Relaxed point defects in NdYSeS2 (Pnma)

Each is one defect in a periodic cell, named by the atoms that it adds and removes. Nearby atoms may have rearranged, and its site needn't be the most stable one. Unless it was free, the lattice is the bulk crystal's, which may come from another functional.

Nd in place of one Se atom (Nd17S32Se15Y16, charge +5), loosely relaxed in r2SCAN:
80
Lattice="7.5431 -8.0208 0 7.5431 8.0208 0 0 0 15.6326" pbc="T T T"
Y 13.092 -0.967 0.626
Y 5.574 -4.964 0.661
Y 5.611 -0.973 0.661
Y 5.595 3.045 0.652
S 8.455 -4.918 0.911
S 8.44 -0.97 1.005
S 8.438 3.056 1.008
S 8.435 7.026 0.979
Se 11.3 1.044 1.614
Se 3.831 -2.951 1.747
Se 11.363 -2.968 1.675
Se 3.832 1.026 1.654
Nd 1.132 1.122 2.829
Nd 8.574 -2.974 3.122
Nd 8.49 1.028 3.134
Nd 8.606 5.031 3.087
S 6.452 -5.141 3.417
S 6.363 -0.992 3.373
S 6.371 3.069 3.365
S 13.927 -0.879 3.471
Nd 12.014 1.089 4.413
S 10.077 -5.061 4.493
S 10.076 -0.995 4.453
S 10.117 3.128 4.481
Nd 4.668 4.955 4.533
Nd 4.938 -3.094 4.601
Nd 4.799 1.04 4.62
S 2.311 -0.668 4.732
Nd 7.252 7.562 6.031
Se 7.68 -3.133 6.15
Se 7.63 1.045 6.142
Se 7.702 4.918 6.154
S 4.992 -1.097 6.739
S 12.243 -0.905 6.773
S 12.413 2.793 6.753
S 4.772 3.065 6.778
Y 9.59 -4.882 7.245
Y 9.28 -1.007 7.157
Y 9.478 2.886 7.208
Y 2.506 -1.243 7.396
Y 5.84 -3.079 8.514
Y 5.784 1.019 8.496
Y 5.682 4.987 8.527
S 2.916 0.972 8.744
S 10.423 -2.955 8.826
Y 13.002 1.061 8.764
S 10.293 0.948 8.905
S 10.543 4.8 8.891
Se 7.538 7.16 9.047
Se 7.53 -5.139 9.393
Se 7.478 -1.016 9.487
Se 7.494 3.055 9.474
Nd 10.267 -5.006 11.05
Nd 2.791 -1.004 11.115
Nd 10.229 -1.007 11.069
Nd 10.231 2.992 11.136
S 4.955 -3.014 11.197
S 4.905 1.03 11.159
S 4.937 5.08 11.173
S 12.402 1.015 11.324
S 1.098 0.972 12.206
S 8.632 5.081 12.228
S 8.648 -3.019 12.251
S 8.631 1.002 12.288
Nd 6.486 -4.978 12.506
Nd 6.47 -0.98 12.482
Nd 6.461 3.027 12.467
Nd 14 -0.988 12.555
Se 3.676 3.051 13.948
Se 3.678 -0.987 13.985
Se 11.219 -0.96 14
Se 11.21 3.042 14.013
S 6.571 -2.97 14.633
S 6.564 1.044 14.637
S 6.577 5.046 14.636
S 6.595 -6.98 14.661
Y 9.434 -2.952 14.917
Y 1.917 1.041 14.86
Y 9.43 5.034 14.93
Y 9.396 1.041 14.958

Nd in place of one Se atom (Nd17S32Se15Y16, charge +4, atomic moments summing to 0.7 μB), loosely relaxed in r2SCAN:
80
Lattice="7.5431 -8.0208 0 7.5431 8.0208 0 0 0 15.6326" pbc="T T T"
Y 13.104 -0.98 0.647
Y 5.577 -4.982 0.67
Y 5.619 -0.991 0.664
Y 5.613 3.041 0.66
S 8.461 -4.93 0.904
S 8.446 -0.985 1.008
S 8.447 3.05 1.015
S 8.453 7.012 0.959
Se 3.848 1.02 1.632
Se 11.314 1.027 1.621
Se 3.844 -2.971 1.749
Se 11.377 -2.981 1.691
Nd 1.151 1.093 2.815
Nd 8.582 -3 3.136
Nd 8.512 1.018 3.146
Nd 8.599 5.047 3.139
S 6.475 -5.175 3.442
S 6.369 -1.004 3.371
S 6.385 3.04 3.37
S 13.956 -0.898 3.463
S 10.088 -5.077 4.502
S 10.083 -1.035 4.462
Nd 12.047 1.014 4.465
S 10.128 3.109 4.491
Nd 4.94 -3.111 4.611
Nd 4.787 1.022 4.623
Nd 4.752 4.983 4.569
S 2.346 -0.694 4.66
Nd 14.837 -0.087 6.026
Se 7.619 1.033 6.138
Se 7.685 -3.118 6.159
Se 7.679 5.064 6.151
S 4.918 -1.108 6.747
S 12.282 -0.89 6.791
S 12.419 2.794 6.77
S 4.785 3.069 6.782
Y 9.612 -4.862 7.246
Y 9.302 -0.989 7.162
Y 9.418 2.932 7.188
Y 2.345 -1.261 7.346
Y 5.816 -3.074 8.5
Y 5.755 1.007 8.479
Y 5.715 5.021 8.503
S 2.885 0.975 8.72
S 10.431 -2.94 8.829
Y 12.983 1.05 8.781
S 10.272 0.976 8.907
S 10.532 4.81 8.878
Se 7.508 7.173 9.138
Se 7.524 -5.134 9.38
Se 7.468 -1.015 9.485
Se 7.471 3.043 9.474
Nd 10.264 -5.014 11.033
Nd 2.767 -1.004 11.075
Nd 10.219 -1.003 11.066
S 4.892 1.018 11.148
Nd 10.22 2.994 11.116
S 4.942 -3.018 11.195
S 4.927 5.072 11.169
S 12.383 1.014 11.339
S 8.648 -3.026 12.248
S 1.096 0.979 12.205
S 8.632 5.071 12.23
S 8.626 1.002 12.293
Nd 6.479 -4.982 12.504
Nd 6.465 -0.988 12.477
Nd 14 -0.996 12.535
Nd 6.453 3.023 12.46
Se 3.678 3.048 13.94
Se 3.68 -1.004 13.967
Se 11.222 -0.971 13.997
Se 11.212 3.032 14.012
S 6.577 -2.983 14.629
S 6.567 1.033 14.637
S 6.58 5.037 14.629
S 6.601 -6.993 14.658
Y 1.928 1.027 14.847
Y 9.44 -2.958 14.92
Y 9.432 5.02 14.934
Y 9.402 1.03 14.968

Y in place of one S atom (Nd16S31Se16Y17, charge +1), relaxed in r2SCAN:
80
Lattice="7.5431 -8.0208 0 7.5431 8.0208 0 0 0 15.6326" pbc="T T T"
Y 5.654 -5.007 0.698
Y 5.638 -0.982 0.698
Y 13.195 -1.002 0.698
Y 5.638 2.989 0.699
S 8.483 -5.01 1.013
S 8.493 -0.989 1.019
S 8.494 2.997 1.023
S 8.483 7.013 1.015
Se 11.425 1.004 1.64
Se 3.864 -3.01 1.661
Se 11.406 -3.003 1.659
Se 3.832 1.003 1.658
Nd 8.578 -2.998 3.176
Nd 1.042 1.001 3.186
Nd 8.584 0.999 3.185
Nd 8.577 4.998 3.178
S 6.406 -5.019 3.375
S 6.4 -0.987 3.374
S 13.946 -1.002 3.373
S 6.399 2.99 3.373
S 10.154 -4.999 4.444
S 2.61 -1.014 4.445
S 10.152 -1 4.442
S 10.155 3.012 4.443
Nd 4.804 -2.995 4.596
Nd 4.791 1.006 4.622
Nd 12.322 1.005 4.569
Nd 4.804 5.006 4.599
Se 7.594 -7.017 6.181
Se 7.596 -2.992 6.152
Se 7.613 1.003 6.17
Se 7.597 4.995 6.153
S 12.193 -1.046 6.765
S 4.644 -0.925 6.806
S 4.645 2.931 6.808
S 12.196 3.047 6.769
Y 9.386 -4.988 7.11
Y 1.841 -1.031 7.11
Y 9.365 -1.004 7.146
Y 9.367 3.005 7.148
Y 13.006 0.998 8.283
Y 5.556 -2.887 8.425
Y 5.56 4.897 8.425
Y 5.746 1.004 8.516
S 10.353 -3.019 8.852
S 2.722 1.001 8.938
S 10.352 1 8.882
S 10.35 5.023 8.851
Se 7.364 -4.765 9.341
Se 7.362 6.772 9.348
Se 7.454 -1.011 9.476
Se 7.454 3.014 9.476
Y 8.054 -7.014 10.373
Nd 10.315 -1.014 11.035
Nd 10.314 3.015 11.038
S 12.775 1 11.114
Nd 10.476 -4.874 11.151
S 4.957 -3.015 11.201
Nd 2.929 -1.144 11.153
S 4.94 1.001 11.205
S 4.957 5.017 11.201
S 8.696 -2.991 12.287
S 8.745 1.003 12.274
S 8.696 4.996 12.288
Nd 6.579 -0.961 12.457
Nd 6.577 2.968 12.458
Nd 6.481 -4.858 12.623
Nd 6.474 6.863 12.619
Se 3.689 -0.983 14.005
Se 11.262 -0.992 13.984
Se 3.695 2.986 14.003
Se 11.261 3 13.985
S 6.704 -7.018 14.572
S 6.633 1.004 14.637
S 6.628 -2.955 14.686
S 6.625 4.959 14.685
Y 9.481 -3.002 14.988
Y 1.928 1.002 14.996
Y 9.469 1.002 14.985
Y 9.481 5.001 14.988

Y in place of one S atom (Nd16S31Se16Y17, charge +3, atomic moments summing to 1.1 μB), relaxed in r2SCAN:
80
Lattice="7.5431 -8.0208 0 7.5431 8.0208 0 0 0 15.6326" pbc="T T T"
Y 5.646 -5.022 0.678
Y 5.636 -1.008 0.672
Y 13.19 -1 0.678
Y 5.634 3.008 0.672
S 8.493 -5.009 0.994
S 0.949 -1.011 0.995
S 8.478 -0.993 0.998
S 8.48 2.991 0.996
Se 11.405 1 1.645
Se 3.88 -3.028 1.659
Se 11.422 -2.991 1.659
Se 3.845 0.998 1.651
Nd 8.605 -2.989 3.145
Nd 1.097 1 3.117
Nd 8.588 0.998 3.145
Nd 8.606 4.989 3.142
S 6.455 -5.06 3.404
S 6.403 -0.991 3.36
S 13.996 -0.956 3.404
S 6.404 2.997 3.357
S 10.195 -4.988 4.403
S 2.651 -1.034 4.404
S 10.174 -1.006 4.445
S 10.171 3.004 4.442
Nd 4.838 -3.022 4.565
Nd 4.813 1.004 4.625
Nd 12.313 1.003 4.554
Nd 4.841 5.024 4.567
Se 7.56 -2.91 6.126
Se 7.627 1.002 6.117
Se 7.563 4.911 6.12
Se 7.9 -7.016 6.603
S 12.268 -0.985 6.778
S 12.261 2.994 6.773
S 4.629 -0.89 6.879
S 4.638 2.912 6.872
Y 9.46 -4.716 7.015
Y 1.906 -1.299 7.01
Y 9.383 -0.96 7.126
Y 9.386 2.966 7.125
Y 5.578 -2.917 8.427
Y 12.94 1.009 8.436
Y 5.587 4.927 8.428
Y 5.899 1.007 8.458
S 10.373 -2.914 8.845
S 10.276 1.004 8.842
S 10.371 4.922 8.844
Y 1.107 1.01 9.42
Se 7.34 -4.78 9.496
Se 7.467 -1.042 9.49
Se 7.472 3.048 9.493
Se 7.368 6.781 9.49
Nd 10.258 -0.951 11.033
S 4.758 1 10.973
Nd 10.263 2.953 11.031
Nd 10.395 -4.746 11.142
Nd 2.838 -1.273 11.145
S 4.947 -3.058 11.18
S 12.475 0.994 11.16
S 4.95 5.068 11.179
S 1.198 1.005 12.105
S 8.663 -2.938 12.31
S 8.647 1.004 12.27
S 8.66 4.931 12.314
Nd 6.487 -4.996 12.521
Nd 6.473 -0.975 12.451
Nd 14.034 -1.02 12.524
Nd 6.469 2.98 12.454
Se 3.705 -1.011 13.987
Se 11.265 -0.993 13.975
Se 3.705 3.012 13.991
Se 11.262 2.99 13.977
S 6.69 -7.021 14.596
S 6.612 -3.003 14.635
S 6.59 1 14.606
S 6.612 5.003 14.638
Y 9.474 -2.983 14.984
Y 1.964 0.999 14.988
Y 9.466 0.997 14.955
Y 9.474 4.984 14.984

Y in place of one S atom (Nd16S31Se16Y17, charge +5), loosely relaxed in r2SCAN:
80
Lattice="7.5431 -8.0208 0 7.5431 8.0208 0 0 0 15.6326" pbc="T T T"
Y 5.67 -5.027 0.725
Y 5.675 -1 0.711
Y 13.215 -0.991 0.725
Y 5.675 3.002 0.711
S 8.537 -5.012 1
S 0.993 -1.005 1.002
S 8.519 -0.998 0.993
S 8.519 3 0.991
Se 3.871 1.001 1.637
Se 3.898 -3.011 1.658
Se 11.442 -3.007 1.658
Se 11.419 1.001 1.657
Nd 1.108 1.001 3.112
Nd 8.622 1.001 3.129
Nd 8.626 -2.999 3.167
Nd 8.626 5 3.166
S 6.481 -5.061 3.423
S 6.442 -1 3.363
S 14.024 -0.955 3.425
S 6.442 3.005 3.363
S 10.171 -5.019 4.436
S 2.628 -0.999 4.436
S 10.188 -1.007 4.441
S 10.187 3.01 4.442
Nd 4.811 1.003 4.55
Nd 12.319 1.003 4.519
Nd 4.852 -3.007 4.561
Nd 4.852 5.012 4.56
Se 7.65 1.002 6.079
Se 7.617 -2.984 6.174
Se 7.617 4.988 6.172
Se 7.804 -7.019 6.744
S 4.717 -5.001 6.769
S 4.7 -0.992 6.772
S 12.26 -1.018 6.767
S 4.699 2.996 6.772
Y 9.502 -4.812 7.08
Y 1.959 -1.205 7.08
Y 9.388 -0.989 7.096
Y 9.385 2.994 7.098
Y 5.89 1.004 8.237
Y 12.783 1 8.314
Y 5.613 -2.904 8.463
Y 5.613 4.907 8.463
S 10.396 -2.895 8.866
S 10.189 1.001 8.856
S 10.395 4.901 8.867
S 3.282 1 9.35
Se 7.561 -4.548 9.584
Se 7.31 -0.915 9.619
Se 7.315 2.921 9.618
Se 7.556 6.555 9.583
Y 8.228 -7.019 9.654
S 12.66 1.001 11.038
Nd 10.303 -0.934 11.052
Nd 10.307 2.937 11.051
Nd 10.335 -4.711 11.184
S 4.957 -3.046 11.221
Nd 2.791 -1.309 11.185
S 4.955 5.05 11.222
S 1.186 1.001 12.241
S 8.687 1.004 12.303
S 8.703 -2.903 12.37
S 8.702 4.903 12.37
Nd 6.489 -4.985 12.599
Nd 6.575 -1.07 12.581
Nd 14.035 -1.033 12.598
Nd 6.572 3.074 12.58
Se 3.784 -0.955 13.915
Se 3.78 2.957 13.917
Se 11.315 -0.979 13.973
Se 11.31 2.981 13.975
S 6.615 1.001 14.614
S 6.68 -7.02 14.653
S 6.664 -3.015 14.689
S 6.663 5.016 14.688
Y 9.554 -2.991 15.025
Y 1.976 1 15.013
Y 9.512 0.999 14.975
Y 9.553 4.997 15.025

Y in place of one S atom (Nd16S31Se16Y17, charge +2, atomic moments summing to 0.5 μB), relaxed in r2SCAN:
80
Lattice="7.5431 -8.0208 0 7.5431 8.0208 0 0 0 15.6326" pbc="T T T"
Y 5.656 -5.011 0.684
Y 5.637 -0.984 0.697
Y 13.2 -1.007 0.683
Y 5.637 2.991 0.696
S 8.481 -5 1.022
S 8.493 -0.989 1.018
S 8.493 2.993 1.018
S 8.482 7.004 1.024
Se 11.441 1.001 1.626
Se 3.874 -3.013 1.656
Se 11.414 -3 1.656
Se 3.843 1.003 1.676
Nd 8.585 -2.996 3.178
Nd 1.038 1.001 3.201
Nd 8.585 1.001 3.178
Nd 8.583 4.998 3.177
S 6.401 -5.015 3.364
S 6.4 -0.987 3.368
S 13.943 -1 3.365
S 6.399 2.993 3.368
S 10.159 -0.998 4.442
S 10.159 3.004 4.443
S 10.159 -5.001 4.452
S 2.614 -1.016 4.454
Nd 4.81 -2.998 4.597
Nd 4.804 1.004 4.634
Nd 12.33 1.004 4.569
Nd 4.812 5.007 4.598
Se 7.593 -7.017 6.174
Se 7.593 -2.993 6.151
Se 7.608 1.003 6.165
Se 7.595 4.997 6.151
S 12.197 -1.041 6.775
S 4.643 -0.923 6.821
S 4.642 2.928 6.821
S 12.196 3.045 6.775
Y 9.377 -4.993 7.119
Y 1.833 -1.023 7.119
Y 9.359 -1 7.142
Y 9.36 3.004 7.143
Y 13.031 1.003 8.288
Y 5.573 -2.895 8.418
Y 5.576 4.899 8.418
Y 5.754 1.003 8.52
S 10.358 -3.012 8.841
S 10.356 5.018 8.841
S 2.693 1.002 8.943
S 10.362 1.001 8.873
Se 7.375 -4.766 9.362
Se 7.371 6.774 9.364
Se 7.463 -1.011 9.486
Se 7.465 3.015 9.488
Y 8.04 -7.016 10.452
Nd 10.304 -1.008 11.019
Nd 10.307 3.011 11.019
Nd 10.429 -4.868 11.132
Nd 2.885 -1.148 11.132
S 12.749 1.002 11.111
S 4.95 -2.987 11.186
S 4.934 1.002 11.193
S 4.949 4.994 11.184
S 8.693 -2.966 12.298
S 8.743 1.003 12.277
S 8.694 4.968 12.297
Nd 6.555 -0.953 12.464
Nd 6.55 2.958 12.465
Nd 6.456 -4.841 12.616
Nd 6.457 6.843 12.613
Se 3.674 -0.982 13.986
Se 11.267 -0.985 13.974
Se 3.676 2.987 13.988
Se 11.262 2.99 13.976
S 6.773 -7.02 14.518
S 6.63 1.002 14.633
S 6.626 -2.947 14.682
S 6.626 4.95 14.681
Y 9.487 -2.993 14.993
Y 9.479 1 14.99
Y 9.486 4.999 14.993
Y 1.977 1.002 15.071

Y in place of one S atom (Nd16S31Se16Y17, charge +4, atomic moments summing to 0.5 μB), loosely relaxed in r2SCAN:
80
Lattice="7.5431 -8.0208 0 7.5431 8.0208 0 0 0 15.6326" pbc="T T T"
Y 5.637 -5.018 0.687
Y 5.634 -1.007 0.674
Y 13.182 -1.002 0.687
Y 5.637 3.01 0.678
S 8.493 -5.007 0.984
S 8.476 -0.988 0.994
S 8.48 2.99 0.995
S 8.492 7.008 0.985
Se 3.841 1.001 1.64
Se 11.396 1.001 1.643
Se 3.87 -3.025 1.663
Se 11.412 -2.993 1.661
Nd 8.599 -2.981 3.131
Nd 1.106 1.002 3.093
Nd 8.597 1 3.147
Nd 8.599 4.985 3.133
S 6.464 -5.069 3.409
S 6.404 -0.98 3.357
S 14.005 -0.945 3.409
S 6.407 2.988 3.359
S 10.179 -4.983 4.399
S 2.637 -1.034 4.401
S 10.181 -1.016 4.439
S 10.181 3.019 4.44
Nd 4.846 -3.015 4.545
Nd 12.296 1.003 4.526
Nd 4.847 5.02 4.544
Nd 4.801 1.003 4.622
Se 7.562 -2.914 6.113
Se 7.63 1.003 6.116
Se 7.563 4.922 6.116
Se 7.884 -7.021 6.643
S 4.731 -5.019 6.774
S 12.273 -0.998 6.775
S 4.614 -0.877 6.891
S 4.604 2.875 6.898
Y 9.423 -4.73 6.972
Y 1.889 -1.285 6.978
Y 9.389 -0.961 7.12
Y 9.388 2.97 7.12
Y 5.573 -2.895 8.425
Y 12.885 1.001 8.402
Y 5.567 4.894 8.426
Y 5.947 1.001 8.459
S 10.366 -2.964 8.838
S 10.254 1.003 8.846
S 10.369 4.965 8.84
Y 8.446 -7.027 9.481
Se 7.425 -4.687 9.505
Se 7.487 -1.047 9.491
Se 7.488 3.051 9.491
Se 7.411 6.69 9.504
Nd 10.271 -0.959 11.031
S 4.804 1.002 10.982
Nd 10.275 2.964 11.033
S 12.525 1 11.117
Nd 10.408 -4.796 11.203
S 4.949 -3.048 11.18
Nd 2.864 -1.222 11.188
S 4.945 5.054 11.182
S 1.172 1.002 12.13
S 8.68 -2.947 12.313
S 8.669 1.003 12.265
S 8.679 4.949 12.311
Nd 6.477 -4.979 12.546
Nd 6.501 -0.974 12.454
Nd 14.024 -1.039 12.547
Nd 6.497 2.98 12.453
Se 3.715 -1.011 13.974
Se 11.27 -0.984 13.964
Se 3.711 3.013 13.98
Se 11.267 2.985 13.968
S 6.674 -7.019 14.607
S 6.614 -2.999 14.639
S 6.59 1.003 14.602
S 6.615 4.998 14.639
Y 9.477 -2.972 14.988
Y 1.956 0.999 14.993
Y 9.468 1 14.953
Y 9.479 4.979 14.985

Y in place of one Se atom (Nd16S32Se15Y17, charge +3), loosely relaxed in r2SCAN:
80
Lattice="7.5431 -8.0208 0 7.5431 8.0208 0 0 0 15.6326" pbc="T T T"
Y 5.568 -5.043 0.643
Y 13.129 -1.067 0.666
Y 5.612 -1.029 0.673
Y 5.625 2.965 0.678
S 8.455 6.928 0.928
S 8.434 -5.041 0.994
S 8.452 -1.047 1.007
S 8.454 2.97 1.008
Se 11.352 0.961 1.613
Se 11.364 -3.082 1.731
Se 3.825 -3.044 1.657
Se 3.817 0.976 1.67
Nd 1.034 0.873 2.93
Nd 8.599 -3.023 3.114
Nd 8.545 4.977 3.144
Nd 8.535 0.974 3.164
S 6.378 -1.04 3.37
S 13.985 -0.956 3.396
S 6.365 2.982 3.379
S 6.394 -5.069 3.468
S 10.109 3.008 4.449
Nd 4.655 -2.953 4.505
S 10.134 -1.082 4.462
S 2.539 -0.969 4.482
Nd 12.099 0.896 4.461
Nd 4.795 0.964 4.604
Nd 4.887 5.089 4.598
S 9.791 -5.316 4.763
Y 7.219 -5.383 5.963
Se 7.707 -2.831 6.147
Se 7.66 0.959 6.156
Se 7.676 5.111 6.162
S 4.994 3.054 6.731
S 4.759 -1.052 6.775
S 12.365 -0.905 6.765
S 12.279 2.91 6.763
Y 9.309 3.005 7.141
Y 2.012 -1.098 7.218
Y 9.52 -0.92 7.194
Y 10.041 -4.809 7.391
Y 5.683 -2.985 8.498
Y 5.792 0.979 8.493
Y 5.818 5.062 8.513
Y 13.036 0.901 8.665
S 2.882 -3.038 8.816
S 2.941 1.013 8.786
Se 7.553 -5.19 8.916
S 10.523 -2.851 8.937
S 10.328 1.044 8.887
Se 7.536 7.099 9.412
Se 7.501 -1.066 9.474
Se 7.494 3.008 9.486
Nd 2.754 -1.016 11.052
Nd 10.264 -1.008 11.127
Nd 2.824 2.994 11.115
Nd 10.265 2.995 11.05
S 4.968 -3.097 11.158
S 4.943 0.962 11.178
S 4.975 5.004 11.213
S 12.454 0.991 11.27
S 8.649 -3.09 12.231
S 1.118 1.025 12.208
S 8.662 0.992 12.288
S 8.681 5.013 12.253
Nd 6.492 -1.033 12.467
Nd 14.057 -1.039 12.49
Nd 6.507 2.981 12.482
Nd 6.484 -5.039 12.563
Se 11.218 -1.051 14.007
Se 3.687 -1.048 13.956
Se 3.691 2.984 13.993
Se 11.235 2.966 13.993
S 6.587 -3.042 14.638
S 6.582 0.959 14.636
S 6.585 4.964 14.627
S 14.15 0.954 14.655
Y 9.428 -3.049 14.947
Y 1.92 0.958 14.899
Y 9.438 4.957 14.934
Y 9.417 0.962 14.969

Y in place of one Se atom (Nd16S32Se15Y17, charge +5), loosely relaxed in r2SCAN:
80
Lattice="7.5431 -8.0208 0 7.5431 8.0208 0 0 0 15.6326" pbc="T T T"
Y 13.093 -0.968 0.631
Y 5.588 3.031 0.65
Y 5.57 -4.956 0.662
Y 5.615 -0.972 0.664
S 8.453 -4.914 0.914
S 8.444 -0.969 1.006
S 8.438 3.053 1.007
S 8.431 7.024 0.99
Se 11.309 1.043 1.625
Se 11.369 -2.972 1.671
Se 3.816 1.011 1.667
Se 3.823 -2.938 1.758
Nd 1.104 1.128 2.849
Nd 8.573 -2.97 3.121
Nd 8.497 1.02 3.14
Nd 8.592 5.007 3.078
S 6.36 3.039 3.347
S 6.443 -5.126 3.411
S 6.361 -0.992 3.375
S 13.925 -0.875 3.486
Nd 12.034 1.088 4.435
S 10.078 -5.045 4.485
S 10.083 -0.999 4.453
S 10.126 3.129 4.475
Nd 4.661 4.935 4.527
Nd 4.945 -3.1 4.611
Nd 4.793 1.037 4.621
S 2.189 -0.592 4.835
Y 7.217 7.325 5.984
Se 7.639 1.04 6.143
Se 7.628 4.786 6.1
Se 7.674 -3.128 6.152
S 4.994 -1.076 6.73
S 12.273 -0.884 6.754
S 12.387 2.838 6.757
S 4.746 3.037 6.78
Y 9.565 -4.904 7.24
Y 9.285 -1.004 7.151
Y 9.488 2.893 7.208
Y 2.52 -1.174 7.438
Y 5.836 -3.068 8.516
Y 5.804 1.024 8.506
Y 5.671 4.977 8.502
Y 13.021 1.077 8.712
S 10.424 -2.96 8.809
S 2.951 1.003 8.801
S 10.309 0.952 8.895
S 10.535 4.828 8.896
Se 7.559 7.186 8.897
Se 7.532 -5.123 9.403
Se 7.488 -1.016 9.487
Se 7.502 3.074 9.469
Nd 10.283 -5.003 11.054
Nd 2.815 -0.998 11.136
Nd 10.243 -1.002 11.057
Nd 10.247 2.996 11.126
S 4.965 -3.009 11.203
S 4.936 1.031 11.18
S 4.954 5.095 11.16
S 12.429 1.007 11.295
S 1.103 0.969 12.207
S 8.641 5.089 12.226
S 8.663 -3.014 12.252
S 8.649 1.01 12.288
Nd 6.497 -4.978 12.5
Nd 6.493 -0.978 12.488
Nd 6.474 3.033 12.467
Nd 14.004 -0.985 12.577
Se 3.687 -0.985 13.996
Se 11.227 -0.959 13.996
Se 3.679 3.049 13.951
Se 11.215 3.044 14.008
S 6.576 -2.969 14.633
S 6.575 1.042 14.639
S 6.58 5.041 14.642
S 6.596 -6.975 14.667
Y 9.439 -2.951 14.92
Y 1.917 1.041 14.875
Y 9.434 5.036 14.932
Y 9.407 1.04 14.962

Y in place of one Se atom (Nd16S32Se15Y17, charge +4, atomic moments summing to 0.5 μB), loosely relaxed in r2SCAN:
80
Lattice="7.5431 -8.0208 0 7.5431 8.0208 0 0 0 15.6326" pbc="T T T"
Y 5.562 -5.047 0.635
Y 13.123 -1.072 0.656
Y 5.599 -1.028 0.66
Y 5.615 2.968 0.672
S 8.455 6.929 0.937
S 8.429 -5.038 1.007
S 8.45 -1.047 1.011
S 8.454 2.967 1.008
Se 11.349 0.959 1.63
Se 11.357 -3.082 1.736
Se 3.83 -3.04 1.674
Se 3.825 0.981 1.676
Nd 1.055 0.864 2.949
Nd 8.597 -3.017 3.108
Nd 8.565 4.968 3.133
Nd 8.544 0.98 3.155
S 6.375 -1.026 3.357
S 13.965 -0.985 3.364
S 6.372 2.978 3.373
S 6.382 -5.088 3.453
Nd 4.695 -2.951 4.538
S 10.146 -1.097 4.467
S 2.555 -0.992 4.483
Nd 12.136 0.885 4.477
S 10.119 3 4.459
Nd 4.788 0.969 4.614
Nd 4.903 5.066 4.604
S 9.819 -5.289 4.754
Y 7.228 -5.348 5.956
Se 7.693 -2.788 6.141
Se 7.649 0.962 6.143
Se 7.673 5.098 6.145
S 4.988 3.059 6.743
S 4.743 -1.038 6.78
S 12.352 -0.923 6.774
S 12.286 2.89 6.761
Y 9.302 3.006 7.144
Y 1.979 -1.077 7.207
Y 9.5 -0.896 7.2
Y 10.036 -4.825 7.41
Y 5.689 -2.99 8.485
Y 5.8 0.976 8.496
Y 5.835 5.05 8.511
Y 13.046 0.897 8.665
S 2.884 -3.039 8.794
S 2.946 1.007 8.79
Se 7.552 -5.183 8.932
S 10.529 -2.843 8.914
S 10.332 1.046 8.888
Se 7.532 7.098 9.415
Se 7.501 -1.067 9.473
Se 7.499 3.005 9.495
Nd 2.74 -1.02 11.037
Nd 10.259 3.006 11.039
S 4.965 -3.089 11.148
Nd 10.255 -0.999 11.12
Nd 2.812 2.991 11.119
S 4.938 0.966 11.175
S 4.972 5.004 11.204
S 12.447 0.987 11.269
S 8.65 -3.092 12.233
S 1.119 1.022 12.222
S 8.663 0.993 12.29
S 8.674 5.009 12.257
Nd 6.484 -1.032 12.468
Nd 14.049 -1.041 12.496
Nd 6.5 2.977 12.489
Nd 6.469 -5.041 12.559
Se 3.684 -1.042 13.95
Se 11.218 -1.049 13.999
Se 3.688 2.981 13.995
Se 11.23 2.964 13.99
S 6.589 -3.04 14.638
S 6.586 0.961 14.641
S 6.59 4.963 14.63
S 14.148 0.955 14.657
Y 9.434 -3.044 14.949
Y 1.923 0.96 14.915
Y 9.447 4.961 14.937
Y 9.425 0.961 14.97
